Relaxed crystal structures

La2CuRhO6 (P21/c), relaxed in r2SCAN:
{"group": "P2_1/c", "cell": {"a": 5.547, "b": 5.62, "c": 9.603, "beta": 125.21}, "sites": [["La", "4e", 0.24, 0.049, 0.7497], ["Cu", "2a", 0, 0, 0], ["Rh", "2d", 0.5, 0, 0.5], ["O", "4e", 0.1617, 0.2056, 0.4559], ["O", "4e", 0.2503, 0.7084, 0.4549], ["O", "4e", 0.3331, 0.0159, 0.2491]]}

LiLa2RhO6 (P21/c), relaxed in r2SCAN:
{"group": "P2_1/c", "cell": {"a": 5.518, "b": 5.592, "c": 9.563, "beta": 124.61}, "sites": [["La", "4e", 0.2385, 0.0477, 0.7467], ["Li", "2a", 0, 0, 0], ["Rh", "2d", 0.5, 0, 0.5], ["O", "4e", 0.1711, 0.2004, 0.4584], ["O", "4e", 0.2667, 0.7197, 0.4609], ["O", "4e", 0.3303, 0.0144, 0.2549]]}

Sr2CaRhO6 (P21/c), relaxed in r2SCAN:
{"group": "P2_1/c", "cell": {"a": 5.735, "b": 5.843, "c": 10.001, "beta": 125.42}, "sites": [["Sr", "4e", 0.24, 0.045, 0.75], ["Ca", "2a", 0, 0, 0], ["Rh", "2d", 0.5, 0, 0.5], ["O", "4e", 0.1919, 0.1896, 0.4609], ["O", "4e", 0.2699, 0.7306, 0.4559], ["O", "4e", 0.3498, 0.0223, 0.2718]]}

Sr2NiRhO6 (P1), relaxed in r2SCAN:
{"group": "P1", "cell": {"a": 5.47, "b": 5.499, "c": 5.501, "alpha": 60.16, "beta": 89.98, "gamma": 60.7}, "sites": [["Sr", "1a", 0, 0, 0], ["Sr", "1a", 0.498, 0.0002, 0.4973], ["Ni", "1a", 0.2422, 0.5081, 0.7455], ["Rh", "1a", 0.7461, 0.5019, 0.2463], ["O", "1a", 0.0435, 0.4821, 0.4648], ["O", "1a", 0.4645, 0.5178, 0.0208], ["O", "1a", 0.4966, 0.9904, 0.0342], ["O", "1a", 0.5553, 0.4673, 0.5462], ["O", "1a", 0.9511, 0.5289, 0.9564], ["O", "1a", 0.9961, 0.0088, 0.47]]}

Sr2NiRhO6 (P21/c), relaxed in r2SCAN:
{"group": "P2_1/c", "cell": {"a": 5.53, "b": 5.503, "c": 9.562, "beta": 125.37}, "sites": [["Sr", "4e", 0.2477, 0.0162, 0.7498], ["Ni", "2a", 0, 0, 0], ["Rh", "2d", 0.5, 0, 0.5], ["O", "4e", 0.2075, 0.2224, 0.4769], ["O", "4e", 0.2567, 0.729, 0.4778], ["O", "4e", 0.2961, 0.0021, 0.2537]]}

NaLa2RhO6 (P21/c), relaxed in r2SCAN:
{"group": "P2_1/c", "cell": {"a": 5.571, "b": 5.906, "c": 9.697, "beta": 123.93}, "sites": [["La", "4e", 0.2301, 0.0667, 0.7447], ["Na", "2a", 0, 0, 0], ["Rh", "2d", 0.5, 0, 0.5], ["O", "4e", 0.1572, 0.1758, 0.4504], ["O", "4e", 0.2803, 0.7243, 0.4451], ["O", "4e", 0.366, 0.0379, 0.2646]]}

Ca2NiRhO6 (P21/c), relaxed in r2SCAN:
{"group": "P2_1/c", "cell": {"a": 5.251, "b": 5.451, "c": 9.13, "beta": 125.09}, "sites": [["Ca", "4e", 0.2338, 0.059, 0.7496], ["Ni", "2a", 0, 0, 0], ["Rh", "2d", 0.5, 0, 0.5], ["O", "4e", 0.1467, 0.2074, 0.4522], ["O", "4e", 0.2546, 0.6959, 0.4558], ["O", "4e", 0.3368, 0.026, 0.2456]]}

NaSr2RhO6 (P21), relaxed in r2SCAN:
{"group": "P2_1", "cell": {"a": 5.76, "b": 5.918, "c": 7.989, "beta": 90.45}, "sites": [["Na", "2a", 0.2467, 0, 0.244], ["Sr", "2a", 0.2394, 0.5481, 0.4982], ["Sr", "2a", 0.2684, 0.4457, 0.0026], ["Rh", "2a", 0.2608, 0.9867, 0.7407], ["O", "2a", 0.007, 0.3052, 0.2995], ["O", "2a", 0.06, 0.2568, 0.7166], ["O", "2a", 0.1486, 0.043, 0.9675], ["O", "2a", 0.3345, 0.973, 0.5136], ["O", "2a", 0.4364, 0.7296, 0.8035], ["O", "2a", 0.4831, 0.682, 0.2149]]}

NaBa2RhO6 (Fm-3m), relaxed in PBEsol:
{"group": "Fm-3m", "cell": {"a": 8.186}, "sites": [["Na", "4a", 0, 0, 0], ["Ba", "8c", 0.25, 0.25, 0.25], ["Rh", "4b", 0.5, 0.5, 0.5], ["O", "24e", 0.2694, 0, 0]]}

NaSr2RhO6 (P21/c), relaxed in PBEsol:
{"group": "P2_1/c", "cell": {"a": 5.61, "b": 5.865, "c": 9.755, "beta": 125}, "sites": [["Na", "2a", 0, 0, 0], ["Sr", "4e", 0.2339, 0.0614, 0.7486], ["Rh", "2d", 0.5, 0, 0.5], ["O", "4e", 0.1819, 0.1796, 0.4587], ["O", "4e", 0.279, 0.7297, 0.4533], ["O", "4e", 0.3559, 0.0246, 0.2716]]}

NaBa2RhO6 (Imm2), relaxed in r2SCAN:
{"group": "Imm2", "cell": {"a": 5.798, "b": 8.385, "c": 5.931}, "sites": [["Ba", "4d", 0, 0.25, 0.5], ["Na", "2b", 0, 0.5, 0.0052], ["Rh", "2a", 0, 0, -0.0129], ["O", "4d", 0, 0.2265, -0.0046], ["O", "4c", 0.2053, 0, 0.2539], ["O", "4c", 0.2427, 0, 0.7804]]}
